Relaxed structures from a DFT study of Al substituting for Ru at the asymmetric 35.4° grain boundary (1 -4 1)/(-11 -4 5) (Σ27) in CsCl-type RuAl

They can include metastable forms and reference structures, such as a clean host or a free molecule. Learned potentials proposed many of the starting structures, and made any amorphous part.

A form of the boundary (Al139Ru123), relaxed in r2SCAN:
262
Lattice="9.8936 0 0.0029 -4.4971 11.4477 0.0036 -3.1935 2.9708 31.5421" pbc="T T T"
Al 0 0 0
Ru 4.947 0 0
Ru -1.366 7.632 0.018
Al 3.583 7.653 0.019
Al -0.887 2.727 0.68
Ru 4.062 2.748 0.689
Al 0.889 6.588 0.719
Ru 5.841 6.573 0.698
Ru -2.255 10.392 0.718
Al 2.693 10.396 0.713
Ru 1.36 1.686 1.398
Al 6.31 1.683 1.397
Al -1.807 5.526 1.421
Ru 3.153 5.511 1.386
Al -0.006 9.337 1.415
Ru 4.936 9.338 1.427
Al 3.612 0.626 2.108
Ru 8.547 0.624 2.122
Ru 0.448 4.44 2.069
Al 5.413 4.435 2.091
Al -2.716 8.275 2.134
Ru 2.236 8.284 2.125
Al 2.724 3.375 2.783
Ru 7.667 3.376 2.772
Ru -0.461 7.228 2.829
Al 4.484 7.23 2.816
Al -3.602 11.021 2.837
Ru 1.36 11.025 2.842
Al 0.017 2.293 3.501
Ru 4.969 2.304 3.509
Al 1.778 6.156 3.487
Ru 6.712 6.159 3.521
Ru -1.338 9.961 3.524
Al 3.59 9.976 3.565
Ru 2.267 1.249 4.203
Al 7.208 1.254 4.244
Al -0.902 5.111 4.168
Ru 4.064 5.097 4.169
Ru 5.818 8.919 4.267
Al 0.881 8.958 4.272
Ru 1.354 4.043 4.824
Al 6.321 3.969 4.846
Ru 3.086 7.828 4.918
Al -1.86 7.903 4.951
Al 0.018 11.643 4.962
Ru 4.985 11.647 5.053
Al 3.603 2.918 5.555
Ru -1.34 2.973 5.578
Ru 0.402 6.865 5.634
Al -2.665 10.552 5.563
Al 5.331 6.9 5.689
Ru 2.258 10.614 5.716
Al 0.929 1.982 6.231
Al 2.664 5.714 6.209
Ru -2.3 5.773 6.236
Al 4.36 9.434 6.322
Ru 5.893 1.872 6.488
Ru -0.517 9.536 6.49
Al -0.015 4.729 6.791
Ru 4.982 4.686 6.857
Al 8.119 0.894 6.998
Al 1.77 8.545 7.032
Ru 3.046 0.756 7.082
Ru -3.358 8.678 7.334
Ru 2.216 3.637 7.595
Al 7.227 3.709 7.593
Al -1.198 7.489 7.672
Al 0.908 11.093 7.775
Ru 3.753 7.319 7.877
Al -4.06 11.138 7.862
Al 4.405 2.634 8.218
Al 6.346 6.298 8.374
Ru 3.503 10.234 8.717
Al 3.928 5.133 8.886
Ru -1.177 5.347 8.921
Al 0.225 3.271 8.953
Al -1.32 10.153 8.977
Al 1.968 1.337 9.163
Al 6.859 1.146 9.267
Ru 0.499 8.191 9.252
Al 5.12 8.336 9.545
Al 1.44 5.821 9.701
Ru -0.601 1.232 10.034
Ru 2.829 3.485 10.216
Al -2.031 3.512 10.273
Ru -2.426 8.341 10.352
Ru 1.058 10.728 10.366
Al 4.309 1.42 10.541
Al 2.544 8.554 10.615
Al -3.814 10.611 10.582
Ru 3.84 6.346 10.925
Al -0.99 6.386 11.088
Ru 0.235 4.11 11.262
Al 5.101 4.096 11.324
Ru 6.514 1.943 11.531
Ru -1.614 11.154 11.532
Al 3.323 11.167 11.587
Al 1.498 1.904 11.671
Al -0.238 8.985 11.781
Ru 4.708 9.002 11.846
Al 6.085 6.846 12.108
Ru 1.21 6.852 12.062
Ru -2.486 4.657 12.39
Al 2.473 4.651 12.479
Al -1.107 2.405 12.631
Ru 3.798 2.414 12.73
Ru -4.33 11.642 12.837
Al 0.642 11.632 12.835
Al -2.915 9.468 12.98
Ru 2.023 9.499 13
Ru -1.582 7.337 13.267
Al 3.373 7.326 13.331
Al -0.206 5.174 13.548
Ru 4.717 5.165 13.561
Al 6.057 2.984 13.849
Ru 1.099 2.947 13.869
Al -2.069 12.139 14.003
Ru 2.895 12.19 14.011
Ru -0.701 9.978 14.194
Al 4.214 9.988 14.243
Al 0.669 7.817 14.424
Ru 5.617 7.834 14.457
Al -2.935 5.657 14.728
Ru 2.003 5.649 14.758
Ru -1.575 3.454 14.952
Al 3.371 3.482 15.013
Al -4.759 12.67 15.199
Ru 0.196 12.688 15.191
Ru -3.405 10.465 15.373
Al 1.553 10.471 15.352
Al -2.046 8.294 15.643
Ru 2.896 8.299 15.661
Ru -0.684 6.133 15.881
Al 4.258 6.138 15.898
Al 0.659 3.961 16.19
Ru 5.617 3.967 16.168
Al 6.971 1.762 16.343
Ru 2.016 1.744 16.351
Al -1.158 10.95 16.528
Ru 3.787 10.978 16.59
Ru 0.209 8.784 16.784
Al 5.147 8.775 16.814
Ru -3.405 6.598 17.085
Al 1.543 6.615 17.118
Al -2.002 4.444 17.299
Ru 2.913 4.454 17.348
Ru -0.683 2.243 17.531
Al 4.281 2.293 17.539
Al -3.845 11.449 17.692
Ru 1.113 11.486 17.673
Ru -2.505 9.268 17.981
Al 2.419 9.258 17.993
Al -1.161 7.106 18.211
Ru 3.794 7.095 18.275
Ru 0.189 4.934 18.541
Al 5.127 4.964 18.562
Al 1.57 2.801 18.707
Ru 6.542 2.79 18.705
Ru -1.586 12.018 18.811
Al 3.319 12.027 18.911
Al -0.261 9.781 19.063
Ru 4.698 9.775 19.152
Al -3.873 7.586 19.434
Ru 1.002 7.58 19.479
Ru -2.496 5.43 19.696
Al 2.45 5.448 19.76
Al 0.714 12.528 19.871
Al -1.111 3.265 19.955
Ru 3.826 3.278 20.01
Ru -4.302 12.489 20.011
Al -2.889 10.336 20.218
Ru 1.977 10.322 20.28
Al 3.202 8.046 20.454
Ru -1.628 8.086 20.617
Al -0.332 5.878 20.926
Al 6.026 3.821 20.96
Al -2.096 13.012 21.001
Ru 1.154 3.704 21.176
Ru 4.638 6.091 21.19
Al -5.65 10.92 21.266
Ru -0.617 10.947 21.326
Ru 2.813 13.2 21.508
Al 0.772 8.611 21.84
Al -2.908 6.096 21.996
Ru 1.713 6.241 22.29
Al -4.647 13.287 22.275
Al 0.244 13.095 22.379
Al 3.533 4.279 22.565
Ru 3.389 9.086 22.621
Al 1.987 11.162 22.588
Al -1.716 9.299 22.656
Ru -1.291 4.198 22.824
Al -4.133 8.134 23.168
Al -2.193 11.798 23.323
Al 6.272 3.294 23.68
Ru -1.541 7.113 23.665
Al 1.304 3.339 23.767
Al 3.411 6.944 23.87
Al -5.014 10.723 23.949
Ru -0.004 10.795 23.947
Ru 5.57 5.754 24.208
Al 0.442 5.887 24.51
Al -5.906 13.538 24.544
Ru -0.834 13.676 24.46
Ru -2.77 9.746 24.685
Al 2.227 9.703 24.751
Ru 2.729 4.896 25.052
Ru -3.681 12.56 25.054
Al -2.148 4.998 25.22
Al -0.452 8.718 25.333
Ru 4.512 8.659 25.306
Al 1.283 12.45 25.311
Ru -0.046 3.818 25.826
Al -3.119 7.532 25.853
Ru 1.811 7.567 25.908
Al 4.877 3.88 25.979
Al -1.391 11.514 25.987
Ru 3.552 11.459 25.964
Ru -2.773 2.785 26.488
Al 2.194 2.789 26.579
Al 4.072 6.529 26.591
Ru -0.874 6.604 26.624
Ru 0.859 10.389 26.718
Al -4.109 10.463 26.696
Ru -3.606 5.513 27.275
Al 1.331 5.474 27.27
Al -4.996 13.178 27.298
Ru -0.055 13.184 27.339
Ru -1.852 9.335 27.373
Al 3.114 9.321 27.374
Al -1.378 4.456 27.977
Ru 3.55 4.472 28.018
Ru -4.5 8.273 28.021
Ru -2.756 12.128 28.033
Al 2.196 12.139 28.041
Al 0.434 8.276 28.055
Ru 0.852 3.407 28.7
Al 5.814 3.411 28.705
Al -2.271 7.202 28.725
Ru 2.673 7.204 28.713
Ru -5.454 11.056 28.77
Al -0.512 11.057 28.759
Ru -0.024 6.148 29.417
Al 4.928 6.157 29.407
Ru -6.335 13.808 29.42
Al -1.399 13.806 29.434
Al -3.201 9.997 29.45
Ru 1.764 9.992 29.473
Ru -2.723 5.094 30.115
Al 2.218 5.095 30.126
Al 4.019 8.907 30.121
Al -4.098 12.749 30.145
Ru 0.852 12.747 30.143
Ru -0.94 8.921 30.155
Al -0.481 4.036 30.829
Ru 4.467 4.041 30.824
Al 1.323 7.844 30.823
Ru -3.629 7.859 30.844
Ru -1.85 11.684 30.853
Al 3.099 11.705 30.862
Al -1.371 6.78 31.522
Ru 3.578 6.8 31.524

A form of the boundary (Al139Ru123), relaxed in r2SCAN:
262
Lattice="9.8936 0 0.0096 -4.4971 11.4477 -0.0087 -3.2942 3.0783 31.5267" pbc="T T T"
Al 0 0 0
Ru -1.369 7.63 0.019
Al 3.59 7.66 0.016
Al -0.888 2.727 0.688
Ru 4.053 2.744 0.701
Al 0.888 6.592 0.722
Ru 5.844 6.569 0.688
Ru -2.258 10.393 0.726
Al 2.708 10.399 0.69
Ru 1.362 1.681 1.417
Al 6.31 1.691 1.399
Al -1.809 5.518 1.429
Ru 3.148 5.505 1.379
Al -0.012 9.332 1.404
Ru 4.944 9.352 1.422
Al 3.605 0.628 2.135
Ru 8.556 0.634 2.132
Ru 0.45 4.431 2.073
Al 5.427 4.425 2.076
Al -2.718 8.272 2.128
Ru 2.235 8.294 2.114
Al 2.71 3.366 2.807
Ru 7.67 3.367 2.791
Ru -0.467 7.227 2.819
Al 4.479 7.24 2.776
Ru 1.384 11.013 2.797
Al -3.597 11.04 2.876
Al 0.043 2.272 3.529
Ru 4.959 2.319 3.526
Al 1.771 6.152 3.47
Ru 6.7 6.158 3.521
Ru -1.344 9.957 3.526
Al 3.608 10.008 3.568
Ru 4.082 5.119 4.122
Al -0.92 5.102 4.157
Ru 5.794 8.892 4.241
Al 7.19 1.247 4.251
Al 0.868 8.957 4.255
Ru 2.311 1.241 4.374
Ru 1.334 4.035 4.848
Al 0.104 11.614 4.824
Al 6.303 3.973 4.875
Al -1.869 7.903 4.944
Ru 3.087 7.861 4.878
Ru -4.9 11.668 5.123
Al -2.746 10.471 5.532
Ru -1.357 2.947 5.579
Al 3.586 3.07 5.556
Ru 0.374 6.85 5.597
Al 5.31 6.894 5.695
Ru 2.246 10.61 5.722
Al 2.692 5.78 6.083
Ru -2.317 5.785 6.236
Al 4.348 9.44 6.331
Al 0.948 2.041 6.393
Ru -0.557 9.638 6.509
Ru 5.765 1.838 6.559
Al -0.08 4.714 6.766
Ru 4.979 4.706 6.911
Al 8.058 0.912 7.027
Al 1.73 8.48 6.955
Al -1.235 12.101 6.99
Ru -3.397 8.658 7.328
Al 7.222 3.698 7.579
Ru 2.159 4.01 7.683
Al -1.194 7.518 7.656
Ru 3.666 7.292 7.896
Al 1.067 10.865 7.891
Al -4.103 11.187 7.894
Al 4.234 2.716 8.246
Al 6.413 6.297 8.413
Ru 3.489 10.246 8.734
Ru -1.11 5.337 8.897
Ru 2.017 1.271 9.027
Al 0.283 3.152 8.993
Al 4.03 5.179 8.996
Al -1.404 10.211 9.029
Al 6.687 1.234 9.232
Ru 0.5 8.283 9.219
Al 5.092 8.348 9.529
Al 1.478 5.908 9.643
Ru -0.804 1.26 10.063
Al -2.046 3.549 10.268
Ru 2.738 3.614 10.271
Ru -2.455 8.342 10.347
Ru 1.018 10.765 10.42
Al 4.17 1.429 10.505
Al -3.805 10.718 10.514
Al 2.517 8.601 10.642
Ru 3.833 6.416 10.97
Al -1.025 6.399 11.067
Ru 0.229 4.161 11.257
Al 5.057 4.138 11.354
Al 1.447 1.859 11.536
Ru 6.423 1.997 11.51
Ru -1.635 11.141 11.562
Al 3.253 11.222 11.619
Al -0.271 8.995 11.785
Ru 4.695 9.084 11.814
Ru 1.171 6.889 12.047
Al 6.052 6.898 12.127
Ru -2.517 4.689 12.397
Al 2.457 4.726 12.508
Al -1.162 2.435 12.598
Ru 3.736 2.461 12.717
Ru -4.376 11.685 12.828
Al 0.592 11.694 12.85
Al -2.955 9.504 12.983
Ru 1.977 9.542 13.017
Ru -1.617 7.363 13.257
Al 3.342 7.39 13.325
Al -0.236 5.204 13.546
Ru 4.691 5.209 13.583
Ru 1.066 2.968 13.816
Al 6.008 3.013 13.839
Al -2.109 12.172 13.981
Ru 2.854 12.231 14.019
Ru -0.737 10.016 14.191
Al 4.177 10.03 14.237
Al 0.628 7.854 14.415
Ru 5.576 7.875 14.455
Al -2.967 5.694 14.732
Ru 1.967 5.7 14.759
Ru -1.614 3.485 14.942
Al 3.322 3.522 15.008
Al -4.79 12.716 15.181
Ru 0.153 12.734 15.193
Ru -3.445 10.514 15.369
Al 1.506 10.523 15.377
Al -2.084 8.332 15.623
Ru 2.854 8.346 15.657
Ru -0.721 6.168 15.874
Al 4.217 6.183 15.908
Al 0.627 3.991 16.154
Ru 5.578 4 16.163
Ru 1.979 1.781 16.338
Al 6.923 1.798 16.35
Al -1.189 10.992 16.523
Ru 3.747 11.029 16.589
Ru 0.166 8.814 16.772
Al 5.1 8.82 16.8
Ru -3.443 6.639 17.076
Al 1.505 6.66 17.116
Al -2.044 4.484 17.294
Ru 2.87 4.498 17.34
Ru -0.721 2.283 17.512
Al 4.242 2.342 17.55
Al -3.876 11.501 17.692
Ru 1.067 11.546 17.715
Ru -2.558 9.306 17.948
Al 2.369 9.311 17.985
Al -1.209 7.124 18.206
Ru 3.75 7.151 18.274
Ru 0.156 4.972 18.514
Al 5.087 5.011 18.548
Al 1.541 2.82 18.681
Ru 6.509 2.829 18.703
Ru -1.603 12.053 18.814
Al 3.295 12.079 18.933
Al -0.324 9.788 19.023
Ru 4.65 9.825 19.134
Al -3.919 7.616 19.404
Ru 0.962 7.625 19.484
Ru -2.562 5.43 19.718
Al 2.404 5.519 19.746
Al -1.121 3.292 19.912
Ru 3.768 3.373 19.969
Ru -4.29 12.517 20.021
Al 0.685 12.655 19.995
Al -2.924 10.376 20.177
Ru 1.903 10.353 20.274
Al 3.158 8.115 20.464
Ru -1.7 8.098 20.561
Al -0.384 5.913 20.889
Al 5.938 3.796 21.017
Al -2.037 13.085 21.026
Ru 1.115 3.749 21.112
Ru 4.588 6.172 21.184
Ru -0.605 10.9 21.26
Al 4.179 10.965 21.263
Ru 2.937 13.254 21.468
Al 0.655 8.606 21.889
Al -2.959 6.166 22.002
Ru 1.633 6.231 22.312
Al -4.554 13.28 22.299
Al 3.537 4.303 22.502
Al -1.897 9.335 22.535
Al 1.85 11.362 22.538
Ru 0.116 13.243 22.504
Ru 3.243 9.177 22.634
Ru -1.356 4.268 22.797
Al -4.281 8.217 23.118
Al -2.102 11.798 23.285
Al 6.236 3.327 23.637
Al 1.066 3.649 23.64
Ru -1.533 7.222 23.635
Ru -0.027 10.505 23.848
Al 3.327 6.996 23.876
Al -5.089 10.816 23.952
Ru 5.529 5.857 24.203
Al 3.368 2.413 24.541
Al -5.925 13.602 24.504
Al 0.402 6.035 24.576
Ru -2.847 9.808 24.62
Al 2.212 9.8 24.765
Ru 2.69 4.876 25.022
Ru -3.633 12.676 24.972
Al 1.185 12.473 25.138
Al -2.216 5.074 25.2
Ru 4.449 8.729 25.295
Al -0.559 8.734 25.448
Ru -0.113 3.904 25.809
Al -3.177 7.62 25.836
Ru 1.759 7.664 25.935
Al 4.878 4.044 25.999
Al -1.453 11.444 25.975
Ru 3.49 11.567 25.952
Ru -2.861 2.846 26.398
Al 4.002 6.612 26.587
Al 2.029 2.9 26.707
Ru -0.954 6.653 26.653
Al -4.17 10.542 26.656
Ru 0.799 10.479 26.683
Ru -0.179 13.273 27.157
Ru -3.661 5.622 27.29
Al 1.265 5.558 27.277
Al -5.057 13.267 27.28
Ru -1.95 9.395 27.409
Al 3.053 9.412 27.374
Al -1.475 4.507 27.963
Ru 3.477 4.557 28.005
Ru -4.567 8.356 28.01
Ru -2.826 12.195 28.005
Al 2.09 12.242 28.002
Al 0.362 8.362 28.061
Ru 0.748 3.501 28.734
Al 5.73 3.475 28.655
Ru 2.6 7.288 28.712
Ru -5.537 11.147 28.74
Al -0.577 11.149 28.724
Al -2.346 7.275 28.755
Ru -0.102 6.221 29.417
Al 4.851 6.242 29.404
Ru -6.423 13.881 29.399
Al -1.472 13.886 29.396
Al -3.294 10.089 29.455
Ru 1.683 10.083 29.458
Ru -2.811 5.162 30.109
Al 2.145 5.182 30.127
Al 3.942 8.996 30.102
Al -4.177 12.823 30.132
Ru 0.771 12.834 30.114
Ru -1.015 9.009 30.152
Al -0.575 4.115 30.841
Ru 4.391 4.121 30.805
Ru -3.711 7.945 30.843
Al 1.245 7.922 30.809
Ru -1.92 11.77 30.83
Al 3.021 11.787 30.843
Ru 1.653 3.078 31.527
Al -1.457 6.854 31.515
Ru 3.502 6.884 31.512

A form of the boundary (Al139Ru123), relaxed in r2SCAN:
262
Lattice="9.8936 0 0.0055 -4.4971 11.4477 0.0047 -3.2701 2.9861 31.555" pbc="T T T"
Al 0 0 0
Ru 4.947 0 0
Ru -1.366 7.634 0.022
Al 3.586 7.65 0.014
Al -0.886 2.729 0.684
Ru 4.06 2.749 0.691
Al 0.889 6.582 0.717
Ru 5.841 6.576 0.701
Ru -2.257 10.392 0.721
Al 2.697 10.395 0.704
Ru 1.361 1.687 1.406
Al 6.314 1.685 1.393
Al -1.808 5.519 1.418
Ru 3.156 5.512 1.387
Al -0.009 9.338 1.417
Ru 4.939 9.339 1.425
Al 3.61 0.626 2.116
Ru 8.552 0.624 2.122
Ru 0.449 4.438 2.077
Al 5.419 4.436 2.087
Al -2.718 8.276 2.14
Ru 2.236 8.28 2.114
Al 2.723 3.376 2.792
Ru 7.668 3.373 2.777
Ru -0.464 7.222 2.82
Al 4.484 7.238 2.823
Al -3.597 11.028 2.845
Ru 1.369 11.024 2.823
Al 0.022 2.285 3.512
Ru 4.977 2.314 3.504
Al 1.789 6.151 3.483
Ru 6.713 6.158 3.518
Ru -1.348 9.959 3.528
Al 3.591 9.968 3.556
Ru 2.277 1.252 4.236
Al 7.207 1.254 4.243
Al -0.911 5.102 4.175
Ru 4.071 5.103 4.165
Al 0.881 8.953 4.25
Ru 5.817 8.926 4.271
Ru 1.349 4.038 4.841
Al 6.328 3.98 4.856
Ru 3.084 7.835 4.927
Al -1.868 7.897 4.949
Al 0.046 11.641 4.906
Ru 4.977 11.63 5.064
Al 3.623 2.957 5.539
Ru -1.336 2.964 5.587
Ru 0.402 6.85 5.594
Al -2.682 10.568 5.599
Al 5.338 6.902 5.68
Ru 2.252 10.599 5.695
Al 2.667 5.728 6.209
Al 0.909 1.951 6.272
Ru -2.29 5.786 6.259
Al 4.352 9.437 6.363
Ru 5.889 1.875 6.517
Ru -0.538 9.544 6.456
Al -0.01 4.723 6.818
Ru 4.989 4.711 6.872
Ru 3.152 0.811 7.029
Al 8.099 0.872 6.97
Al 1.723 8.522 7.044
Ru -3.319 8.643 7.287
Ru 2.208 3.634 7.589
Al 7.242 3.732 7.585
Al -1.112 7.471 7.688
Al 0.879 11.061 7.684
Ru 3.772 7.371 7.869
Al -4.191 11.082 7.98
Al 4.394 2.691 8.231
Al 6.348 6.335 8.42
Al -1.591 10.134 8.806
Ru 3.156 10.296 8.776
Al 3.865 5.178 8.853
Ru -1.167 5.316 8.939
Al 0.276 3.137 9.001
Ru 1.971 1.158 9.122
Al 6.747 1.306 9.122
Ru 0.447 8.464 9.347
Al 5.121 8.502 9.457
Al 1.385 5.894 9.702
Ru -0.801 1.2 10.063
Ru 2.723 3.582 10.2
Al -2.045 3.482 10.287
Ru -2.46 8.314 10.355
Al 4.129 1.518 10.517
Al 1.073 10.67 10.5
Al 2.596 8.421 10.592
Al -3.722 10.722 10.616
Ru 3.881 6.347 10.904
Al -1.065 6.346 11.116
Ru 0.207 4.122 11.27
Al 5.052 4.084 11.31
Ru 6.407 1.862 11.457
Ru -1.494 11.094 11.52
Al 1.472 1.874 11.574
Al 3.411 11.22 11.723
Ru 4.711 9.057 11.801
Al -0.34 8.883 11.898
Ru 1.157 6.86 12.053
Al 6.05 6.866 12.125
Ru -2.542 4.631 12.391
Al 2.457 4.698 12.472
Al -1.159 2.405 12.628
Ru 3.748 2.445 12.722
Ru 1.957 9.557 12.911
Ru -4.301 11.673 12.875
Al -2.935 9.459 12.998
Al 0.583 11.729 13.001
Ru -1.634 7.293 13.305
Al 3.346 7.361 13.288
Al -0.238 5.155 13.57
Ru 4.691 5.173 13.562
Ru 1.075 2.942 13.84
Al 6.008 2.961 13.838
Al -2.052 12.138 13.986
Ru 2.871 12.207 14.021
Ru -0.728 9.976 14.205
Al 4.177 9.996 14.231
Al 0.64 7.831 14.429
Ru 5.574 7.842 14.457
Al -2.984 5.646 14.754
Ru 1.971 5.676 14.751
Ru -1.619 3.471 14.959
Al 3.336 3.51 15.009
Al -4.803 12.699 15.207
Ru 0.162 12.715 15.259
Ru -3.44 10.495 15.377
Al 1.524 10.479 15.376
Al -2.09 8.313 15.656
Ru 2.867 8.304 15.653
Ru -0.723 6.149 15.902
Al 4.234 6.141 15.898
Al 0.62 3.975 16.179
Ru 5.584 3.958 16.177
Ru 1.982 1.738 16.296
Al 6.947 1.755 16.348
Al -1.192 10.944 16.546
Ru 3.762 10.983 16.596
Ru 0.173 8.778 16.804
Al 5.128 8.808 16.801
Ru -3.43 6.611 17.098
Al 1.504 6.622 17.126
Al -2.033 4.458 17.324
Ru 2.872 4.478 17.35
Ru -0.727 2.246 17.534
Al 4.196 2.315 17.569
Al -3.864 11.492 17.716
Ru 1.069 11.511 17.715
Ru -2.547 9.281 17.993
Al 2.382 9.299 17.985
Ru 3.778 7.161 18.25
Al -1.202 7.093 18.267
Al 1.56 2.724 18.554
Ru 0.186 4.896 18.644
Al 5.078 4.994 18.557
Ru 6.445 2.78 18.68
Ru -1.604 12.008 18.833
Al 3.302 12.049 18.927
Al -0.313 9.755 19.082
Ru 4.686 9.823 19.164
Al -3.907 7.588 19.43
Ru 0.986 7.594 19.502
Al 2.484 5.571 19.657
Al -1.267 3.234 19.832
Ru -2.567 5.397 19.754
Ru 3.638 3.359 20.035
Al 0.672 12.579 19.981
Ru -4.263 12.592 20.098
Al -2.908 10.369 20.245
Ru 1.937 10.331 20.284
Al 3.208 8.107 20.439
Ru -1.738 8.106 20.651
Al 5.866 3.731 20.938
Al -0.452 6.033 20.963
Al -1.986 12.935 21.037
Al 1.071 3.784 21.055
Ru 4.603 6.139 21.2
Al -5.704 10.971 21.262
Ru -0.579 10.871 21.355
Ru 2.944 13.253 21.491
Al 0.759 8.56 21.853
Al -2.977 5.952 22.098
Ru 1.696 5.99 22.208
Al -4.603 13.148 22.433
Ru 0.173 13.296 22.433
Ru 3.31 9.137 22.616
Al 1.868 11.317 22.553
Al 3.735 4.32 22.749
Al -1.721 9.276 22.701
Ru -1.012 4.158 22.779
Al -4.204 8.119 23.135
Al -2.25 11.762 23.324
Al 6.334 3.372 23.575
Ru -1.628 7.082 23.686
Al 1.265 3.393 23.871
Al 3.255 6.983 23.867
Al -5.098 10.721 23.97
Ru -0.064 10.82 23.966
Ru 5.463 5.811 24.267
Al 0.421 5.932 24.511
Ru -1.008 13.643 24.526
Al -5.955 13.582 24.585
Ru -2.845 9.742 24.683
Al 2.154 9.731 24.737
Ru -3.745 12.579 25.038
Ru 2.682 4.91 25.099
Al -2.208 5.017 25.192
Al -0.523 8.725 25.346
Ru 4.434 8.668 25.296
Al 1.235 12.502 25.283
Ru -0.109 3.855 25.86
Al -3.194 7.552 25.875
Al 4.826 3.886 25.956
Ru 1.742 7.604 25.961
Al -1.479 11.496 26.016
Ru 3.48 11.49 25.968
Ru -2.834 2.824 26.491
Al 2.098 2.812 26.649
Ru -0.94 6.618 26.628
Al 4.012 6.557 26.606
Ru 0.795 10.415 26.714
Al -4.185 10.473 26.699
Ru -3.673 5.527 27.284
Al 1.263 5.5 27.305
Al -5.064 13.2 27.312
Ru -0.133 13.202 27.319
Ru -1.927 9.35 27.39
Al 3.055 9.352 27.379
Al -1.447 4.485 27.998
Ru 3.492 4.495 28.027
Ru -4.57 8.296 28.037
Al 2.122 12.168 28.042
Al 0.355 8.303 28.072
Ru -2.833 12.14 28.051
Ru 0.775 3.43 28.731
Al 5.741 3.425 28.709
Al -2.34 7.216 28.732
Ru 2.608 7.231 28.735
Ru -5.525 11.08 28.778
Al -0.579 11.078 28.762
Ru -0.092 6.173 29.441
Al 4.861 6.177 29.415
Ru -6.408 13.83 29.433
Al -1.466 13.827 29.439
Al -3.275 10.017 29.468
Ru 1.695 10.016 29.478
Ru -2.795 5.115 30.13
Al 2.152 5.116 30.138
Al 3.951 8.935 30.137
Ru 0.783 12.767 30.149
Ru -1.013 8.942 30.168
Al -4.17 12.769 30.162
Ru 4.401 4.061 30.834
Al 1.254 7.872 30.838
Al -0.554 4.059 30.851
Ru -3.697 7.877 30.854
Ru -1.916 11.705 30.864
Al 3.03 11.725 30.871
Al -1.443 6.804 31.541
Ru 3.51 6.82 31.533
